Relaxed structures: P63/mmc WSe2(0001) on P42/mnm GeO2(100)

8 cells of WSe2(0001) on 6 of GeO2(100), with [1-100] along [001]; the film is strained by +0.6% and +0.0% in the plane and +0.2% along its normal. The learned potential PET-MAD placed the film on the substrate, for up to three pairs of terminations. DFT then relaxed up to 6 Å on each side of the interface, with the rest of the substrate held and the rest of the film rigid, and the same atoms of each slab alone.

The interface (48 Ge, 96 O, 64 Se and 32 W atoms), relaxed in r2SCAN+rVV10:
240
Lattice="5.7505 0 0 0 13.1987 0 0 0 57.6" pbc="T T F"
O 2.874 1.603 7.187
O 5.75 1.603 7.187
O 2.874 6.002 7.187
O 5.75 6.002 7.187
O 2.874 10.402 7.187
O 5.75 10.402 7.187
Ge 1.437 2.125 8.159
Ge 4.312 2.125 8.159
Ge 1.437 6.524 8.159
Ge 4.312 6.524 8.159
Ge 1.437 10.924 8.159
Ge 4.312 10.924 8.159
O 0 3.203 8.93
O 2.875 3.203 8.93
O 0 7.603 8.93
O 2.875 7.603 8.93
O 0 12.002 8.93
O 2.875 12.002 8.93
O 1.438 0.923 9.544
O 4.313 0.923 9.544
O 1.438 5.323 9.544
O 4.313 5.323 9.544
O 1.438 9.722 9.544
O 4.313 9.722 9.544
Ge 0 0.002 10.358
Ge 2.875 0.002 10.358
Ge 0 4.402 10.358
Ge 2.875 4.402 10.358
Ge 0 8.802 10.358
Ge 2.875 8.802 10.358
O 1.438 3.545 11.202
O 4.313 3.545 11.202
O 1.438 7.944 11.202
O 4.313 7.944 11.202
O 1.438 12.344 11.202
O 4.313 12.344 11.202
O 0 1.345 11.71
O 2.875 1.345 11.71
O 0 5.744 11.71
O 2.875 5.744 11.71
O 0 10.144 11.71
O 2.875 10.144 11.71
Ge 1.438 2.2 12.561
Ge 4.313 2.2 12.561
Ge 1.438 6.599 12.561
Ge 4.313 6.599 12.561
Ge 1.438 10.999 12.561
Ge 4.313 10.999 12.561
O 0 3.055 13.416
O 2.875 3.055 13.416
O 0 7.455 13.416
O 2.875 7.455 13.416
O 0 11.855 13.416
O 2.875 11.855 13.416
O 1.438 0.856 13.905
O 4.313 0.856 13.905
O 1.438 5.255 13.905
O 4.313 5.255 13.905
O 1.438 9.655 13.905
O 4.313 9.655 13.905
Ge 0 0 14.76
Ge 2.875 0 14.76
Ge 0 4.4 14.76
Ge 2.875 4.4 14.76
Ge 0 8.799 14.76
Ge 2.875 8.799 14.76
O 1.438 3.544 15.616
O 4.313 3.544 15.616
O 1.438 7.943 15.616
O 4.313 7.943 15.616
O 1.438 12.343 15.616
O 4.313 12.343 15.616
O 0 1.344 16.105
O 2.875 1.344 16.105
O 0 5.744 16.105
O 2.875 5.744 16.105
O 0 10.143 16.105
O 2.875 10.143 16.105
Ge 1.438 2.2 16.96
Ge 4.313 2.2 16.96
Ge 1.438 6.599 16.96
Ge 4.313 6.599 16.96
Ge 1.438 10.999 16.96
Ge 4.313 10.999 16.96
O 0 3.055 17.816
O 2.875 3.055 17.816
O 0 7.455 17.816
O 2.875 7.455 17.816
O 0 11.855 17.816
O 2.875 11.855 17.816
O 1.438 0.856 18.304
O 4.313 0.856 18.304
O 1.438 5.255 18.304
O 4.313 5.255 18.304
O 1.438 9.655 18.304
O 4.313 9.655 18.304
Ge 0 0 19.16
Ge 2.875 0 19.16
Ge 0 4.4 19.16
Ge 2.875 4.4 19.16
Ge 0 8.799 19.16
Ge 2.875 8.799 19.16
O 1.439 3.54 20.008
O 4.313 3.539 20.009
O 1.438 7.939 20.008
O 4.313 7.94 20.01
O 1.438 12.339 20.007
O 4.313 12.341 20.01
O 0.002 1.339 20.521
O 2.873 1.34 20.517
O 2.873 5.741 20.516
O 5.749 5.738 20.519
O 0.001 10.137 20.519
O 2.876 10.138 20.519
Ge 1.438 2.201 21.363
Ge 4.312 2.199 21.363
Ge 1.437 6.599 21.362
Ge 4.311 6.599 21.362
Ge 1.438 10.998 21.362
Ge 4.315 10.998 21.362
O 2.876 3.124 22.174
O 5.749 3.12 22.176
O 0 7.516 22.176
O 2.874 7.521 22.175
O 0.001 11.918 22.176
O 2.877 11.916 22.176
O 1.438 0.999 22.79
O 4.312 1 22.792
O 1.435 5.4 22.792
O 4.316 5.401 22.793
O 1.434 9.797 22.792
O 4.316 9.798 22.792
Ge 0 4.319 23.561
Ge 2.877 4.324 23.558
Ge 0.001 8.718 23.556
Ge 2.876 8.721 23.558
Ge 0 13.121 23.558
Ge 2.877 13.118 23.556
O 1.442 3.777 24.523
O 4.31 3.786 24.532
O 1.437 8.18 24.527
O 4.315 8.177 24.524
O 1.439 12.577 24.524
O 4.314 12.578 24.525
Se 2.891 2.424 27.348
Se 2.89 5.731 27.344
Se 0.015 10.676 27.344
Se 0.015 0.785 27.352
Se 0.016 4.082 27.368
Se 0.016 7.372 27.357
Se 2.891 9.035 27.361
Se 2.892 12.325 27.367
W 1.93 0.78 29.014
W 4.802 2.43 29.014
W 1.933 4.078 29.01
W 4.802 5.73 29.016
W 1.929 7.378 29.011
W 4.808 9.028 29.011
W 1.926 10.679 29.017
W 4.807 12.327 29.01
Se 0.015 0.779 30.671
Se 2.889 2.429 30.674
Se 0.017 4.079 30.674
Se 2.888 5.729 30.673
Se 0.016 7.379 30.675
Se 2.892 9.028 30.673
Se 0.012 10.678 30.674
Se 2.892 12.329 30.675
Se 3.868 0.777 34.014
Se 0.993 2.427 34.014
Se 3.868 4.077 34.014
Se 0.993 5.727 34.014
Se 3.868 7.377 34.014
Se 0.993 9.026 34.014
Se 3.868 10.676 34.014
Se 0.993 12.326 34.014
W 1.952 0.778 35.677
W 4.827 2.428 35.677
W 1.952 4.078 35.677
W 4.827 5.727 35.677
W 1.952 7.377 35.677
W 4.827 9.027 35.677
W 1.952 10.677 35.677
W 4.827 12.327 35.677
Se 3.868 0.778 37.341
Se 0.992 2.428 37.341
Se 3.868 4.078 37.341
Se 0.992 5.728 37.341
Se 3.868 7.378 37.341
Se 0.992 9.027 37.341
Se 3.868 10.677 37.341
Se 0.992 12.327 37.341
Se 1.952 0.777 40.565
Se 4.827 2.427 40.565
Se 1.952 4.077 40.565
Se 4.827 5.726 40.565
Se 1.952 7.376 40.565
Se 4.827 9.026 40.565
Se 1.952 10.676 40.565
Se 4.827 12.326 40.565
W 3.867 0.776 42.227
W 0.992 2.426 42.227
W 3.867 4.076 42.227
W 0.992 5.726 42.227
W 3.867 7.376 42.227
W 0.992 9.026 42.227
W 3.867 10.675 42.227
W 0.992 12.325 42.227
Se 1.952 0.776 43.891
Se 4.827 2.426 43.891
Se 1.952 4.076 43.891
Se 4.827 5.726 43.891
Se 1.952 7.376 43.891
Se 4.827 9.025 43.891
Se 1.952 10.675 43.891
Se 4.827 12.325 43.891
Se 3.872 0.775 47.21
Se 0.997 2.425 47.21
Se 3.872 4.075 47.21
Se 0.997 5.725 47.21
Se 3.872 7.374 47.21
Se 0.997 9.024 47.21
Se 3.872 10.674 47.21
Se 0.997 12.324 47.21
W 1.956 0.776 48.866
W 4.832 2.426 48.866
W 1.956 4.076 48.866
W 4.832 5.726 48.866
W 1.956 7.376 48.866
W 4.832 9.026 48.866
W 1.956 10.675 48.866
W 4.832 12.325 48.866
Se 3.874 0.777 50.526
Se 0.999 2.426 50.526
Se 3.874 4.076 50.526
Se 0.999 5.726 50.526
Se 3.874 7.376 50.526
Se 0.999 9.026 50.526
Se 3.874 10.676 50.526
Se 0.999 12.325 50.526

The strained slab of P63/mmc WSe2(0001) alone (64 Se and 32 W atoms), relaxed in r2SCAN+rVV10:
96
Lattice="5.7505 0 0 0 13.1987 0 0 0 38.4" pbc="T T F"
Se 0.025 0.782 7.635
Se 2.901 2.432 7.635
Se 0.025 4.082 7.635
Se 2.901 5.732 7.635
Se 0.025 7.381 7.635
Se 2.901 9.031 7.635
Se 0.025 10.681 7.635
Se 2.901 12.331 7.635
W 1.94 0.782 9.296
W 4.815 2.432 9.296
W 1.94 4.082 9.296
W 4.816 5.732 9.295
W 1.94 7.381 9.296
W 4.815 9.031 9.296
W 1.94 10.681 9.296
W 4.815 12.331 9.296
Se 0.025 0.782 10.955
Se 2.901 2.432 10.955
Se 0.025 4.082 10.955
Se 2.901 5.732 10.955
Se 0.025 7.381 10.955
Se 2.901 9.031 10.955
Se 0.025 10.681 10.955
Se 2.901 12.331 10.955
Se 3.86 0.782 14.205
Se 0.985 2.432 14.205
Se 3.86 4.082 14.205
Se 0.985 5.732 14.205
Se 3.86 7.381 14.205
Se 0.985 9.031 14.205
Se 3.86 10.681 14.205
Se 0.985 12.331 14.205
W 1.945 0.783 15.868
W 4.82 2.433 15.868
W 1.945 4.082 15.868
W 4.82 5.732 15.868
W 1.945 7.382 15.868
W 4.82 9.032 15.868
W 1.945 10.682 15.868
W 4.82 12.332 15.868
Se 3.86 0.783 17.532
Se 0.985 2.433 17.532
Se 3.86 4.082 17.532
Se 0.985 5.732 17.532
Se 3.86 7.382 17.532
Se 0.985 9.032 17.532
Se 3.86 10.682 17.532
Se 0.985 12.332 17.532
Se 1.944 0.782 20.756
Se 4.819 2.431 20.756
Se 1.944 4.081 20.756
Se 4.819 5.731 20.756
Se 1.944 7.381 20.756
Se 4.819 9.031 20.756
Se 1.944 10.681 20.756
Se 4.819 12.331 20.756
W 3.86 0.781 22.419
W 0.984 2.431 22.419
W 3.86 4.081 22.419
W 0.984 5.731 22.419
W 3.86 7.38 22.419
W 0.984 9.03 22.419
W 3.86 10.68 22.419
W 0.984 12.33 22.419
Se 1.945 0.781 24.082
Se 4.82 2.431 24.082
Se 1.945 4.081 24.082
Se 4.82 5.73 24.082
Se 1.945 7.38 24.082
Se 4.82 9.03 24.082
Se 1.945 10.68 24.082
Se 4.82 12.33 24.082
Se 3.865 0.78 27.401
Se 0.989 2.43 27.401
Se 3.865 4.079 27.401
Se 0.989 5.729 27.401
Se 3.865 7.379 27.401
Se 0.989 9.029 27.401
Se 3.865 10.679 27.401
Se 0.989 12.329 27.401
W 1.949 0.781 29.058
W 4.824 2.431 29.058
W 1.949 4.081 29.058
W 4.824 5.731 29.058
W 1.949 7.38 29.058
W 4.824 9.03 29.058
W 1.949 10.68 29.058
W 4.824 12.33 29.058
Se 3.867 0.781 30.718
Se 0.992 2.431 30.718
Se 3.867 4.081 30.718
Se 0.992 5.731 30.718
Se 3.867 7.381 30.718
Se 0.992 9.03 30.718
Se 3.867 10.68 30.718
Se 0.992 12.33 30.718
